Relaxed structures from a DFT study of an O vacancy in a stack of amorphous HfO2 between W(110) electrodes with 6.2 more O per nm²

They can include metastable forms and reference structures, such as a clean host or a free molecule. Learned potentials proposed many of the starting structures, and made any amorphous part.

A periodic cell (Hf52O118W80), relaxed in HSE06:
250
Lattice="10.3903 0 0 -0.9665 10.9352 0 -1.0394 0.0606 28.8357" pbc="T T T"
W 7.861 2.593 0.036
W 5.147 3.387 0.031
W 7.682 5.391 0.01
W 2.492 6.723 0.012
W 7.118 10.838 0.045
W 0.117 2.059 0.075
W 2.514 4.077 0.089
W -0.111 4.841 0.366
W 1.569 0.342 2.205
W 9.317 1.021 2.243
W 6.642 1.701 2.244
W 3.992 2.385 2.186
W 6.433 4.422 2.228
W 3.761 5.113 2.238
W 8.806 6.534 2.243
W 6.179 7.161 2.181
W 3.528 7.877 2.183
W 0.856 8.552 2.162
W 8.584 9.219 2.193
W 5.938 9.898 2.165
W 3.256 10.611 2.152
W 1.352 3.041 2.267
W 9.061 3.734 2.296
W 1.115 5.838 2.292
W 5.427 0.699 4.424
W 4.964 6.177 4.433
W 7.384 8.217 4.442
W 4.706 8.915 4.412
W -0.6 10.259 4.45
W 2.772 1.364 4.467
W 0.119 2.048 4.505
W 7.854 2.734 4.478
W 5.189 3.431 4.463
W 2.542 4.107 4.463
W -0.133 4.787 4.477
W 7.606 5.47 4.466
W 2.311 6.858 4.466
W -0.368 7.532 4.467
W 2.052 9.586 4.454
W 7.134 10.94 4.464
W 3.52 7.884 6.645
W 5.929 9.89 6.628
W 9.331 0.999 6.731
W 6.65 1.716 6.659
W 3.977 2.401 6.681
W 1.33 3.076 6.745
W 6.416 4.433 6.688
W 3.773 5.11 6.685
W 1.05 5.807 6.662
W 6.172 7.177 6.658
W 0.831 8.58 6.665
W 8.579 9.199 6.713
W 3.262 10.593 6.703
W 1.573 0.325 6.78
W 9.071 3.768 6.759
W 8.834 6.479 6.762
W 2.226 6.874 8.594
W 5.509 0.712 8.722
W 2.573 4.18 8.841
W 4.976 6.15 8.822
W 7.118 10.934 8.841
W 7.947 2.704 8.871
W -0.285 7.396 8.926
W 7.351 8.157 8.897
W 4.791 8.8 8.897
W -0.514 10.144 8.921
W 3.045 1.481 9.043
W 0.325 2.072 9.038
W 5.308 3.334 8.959
W 7.525 5.439 9.024
W 2.104 9.671 9.002
W -0.048 4.66 9.22
O 3.271 5.888 10.12
O 7.955 9.664 10.212
O 5.412 10.385 10.167
O 0.658 0.611 10.408
O 3.607 3.217 10.35
O 8.329 4.095 10.368
O 5.792 4.919 10.351
O 8.065 6.932 10.397
O 8.321 1.321 10.484
O 3.407 8.722 10.496
O 3.147 0.154 10.797
O 0.342 3.225 10.753
O 0.138 6.243 10.755
Hf 1.795 7.561 11.371
Hf 6.859 2.762 11.526
Hf 4.098 4.881 11.795
O 0.041 8.559 11.816
Hf 3.901 10.406 11.811
Hf 7.011 10.541 11.902
Hf 0.539 10.528 11.987
O 6.29 0.94 12.136
Hf 9.103 7.133 12.176
O 9.892 0.129 12.541
Hf -0.025 2.341 12.516
O 5.46 9.205 12.486
O 2.582 6.157 12.576
O 2.37 9.175 12.712
O 5.571 3.658 12.769
O 1.8 1.485 12.895
O 8.345 2.512 12.867
O 7.919 8.772 12.867
O 5.157 6.115 13.147
O 3.106 3.831 13.257
O 0.067 6.431 13.548
O 4.231 0.33 13.708
O 0.056 3.957 13.741
O 7.846 6.366 13.66
Hf 6.199 7.784 13.755
O 0.329 9.85 14.117
O 7.791 0.072 14.217
Hf 1.717 5.145 14.159
Hf 3.236 2.041 14.269
Hf 8.766 10.148 14.546
O -0.348 1.396 14.574
Hf 5.472 4.698 14.651
Hf 2.263 9.724 14.717
Hf 8.102 2.121 14.882
O 7.365 4.027 14.872
Hf 9.178 5.456 14.933
O 4.57 8.651 14.939
O 7.217 8.791 15.303
O 4.759 2.891 15.446
O 2.001 3.185 15.526
O 3.535 5.449 15.473
O 2.36 0.674 15.671
O 5.878 6.551 15.758
O 2.233 7.964 15.804
Hf 5.611 10.196 15.837
O 0.708 5.523 15.899
O -1.01 7.503 16.027
O 6.759 1.284 16.177
O 9.276 2.945 16.337
Hf 0.61 1.781 16.363
O 3.552 10.433 16.405
O -1.516 10.815 16.492
Hf 4.001 7.274 16.576
O 8.265 5.47 16.811
Hf 7.505 7.419 16.949
Hf 2.774 4.264 17.249
Hf 0.73 7.304 17.166
Hf 5.462 2.325 17.386
O 6.171 9.167 17.449
O 0.659 9.425 17.403
Hf 2.011 10.937 17.645
O 4.863 4.326 17.678
O 2.654 6.257 17.677
O 0.885 3.309 17.775
O 3.494 2.039 17.925
Hf 9.268 4.156 18.023
O 7.278 3.155 18.142
O 1.094 0.896 18.291
O 0.064 5.734 18.418
Hf -1.123 10.103 18.466
O 6.461 6.664 18.631
O 8.572 8.148 18.622
O 4.085 8.439 18.62
O 5.842 0.628 18.657
O 7.47 10.944 19.043
O 1.25 7.742 19.197
O 2.424 4.291 19.312
Hf 6.195 4.726 19.253
Hf 5.721 9.722 19.417
O -0.783 2.622 19.621
O 8.199 5.044 19.58
O 2.323 10.65 19.557
Hf 7.728 1.845 19.729
Hf 1.394 2.549 19.73
O 5.638 2.813 19.904
Hf 1.213 5.8 20.06
Hf 2.747 8.542 20.144
Hf 7.915 6.978 20.276
Hf 4.67 1.1 20.412
O -0.581 9.95 20.355
O 6.562 8.501 20.847
O 3.039 2.195 20.949
O 4.185 9.895 20.895
O 6.871 0.591 21.007
O -0.496 6.719 21.026
O 6.259 5.504 21.104
O 2.8 6.616 21.077
O 0.775 4.062 21.189
O 0.783 1.465 21.635
O 7.805 2.894 21.617
O 1.784 9.235 21.862
Hf 0.097 10.3 22.092
Hf -0.631 3.012 22.263
O 4.841 1.138 22.483
O 7.743 6.999 22.562
O 4.051 8.129 22.85
Hf 6.896 1.372 22.939
Hf 6.051 8.167 22.94
Hf 3.444 10.082 22.908
Hf 2.403 2.321 22.961
Hf 6.995 4.955 22.954
Hf -0.596 6.818 23.037
O 9.094 4.835 23.071
Hf 3.257 6.217 23.075
O -0.883 8.949 23.226
O 2.614 0.267 23.276
O 8.911 1.311 23.274
O 5.682 10.162 23.368
O 2.975 4.234 23.463
O 5.365 6.15 23.536
O 1.367 6.771 23.549
O 6.304 3.228 23.677
O 0.587 2.659 23.901
O 3.613 10.217 24.935
O 0.775 0.159 25.048
O 2.994 2.111 24.998
O 6.116 8.195 25.028
O 6.761 1.201 25.121
O -0.867 7.056 25.101
Hf -0.791 1.434 25.177
O 7.218 5.336 25.16
O 3.314 6.379 25.245
O 1.081 9.012 25.235
Hf -0.981 9.195 25.341
O 7.806 10.454 25.283
Hf 2.778 0.077 25.418
O 8.673 3.195 25.493
O 0.928 4.995 25.6
Hf 2.784 4.061 25.671
O 4.805 4.345 25.721
Hf 5.752 10.166 25.667
Hf 6.495 3.164 25.761
Hf 1.402 7.045 25.762
Hf 5.435 6.346 25.864
Hf -1.213 5.111 26.229
O 0.046 6.695 27.317
O 2.813 0.209 27.426
O -0.049 1.046 27.413
O 7.238 4.126 27.392
O 4.748 7.666 27.401
O -0.639 9.164 27.429
O 4.576 10.435 27.446
O 5.228 2.327 27.499
O 2.453 3.024 27.48
O 2.114 8.291 27.492
O 7.003 9.691 27.511
O -0.314 3.828 27.676
W 6.459 8.047 28.746
W 3.731 8.846 28.74
W 4.444 0.662 28.768
W 1.72 1.369 28.753
W 4.106 6.102 28.83
W -1.253 7.536 28.778
W 1.087 9.569 28.761
W -1.659 10.37 28.76
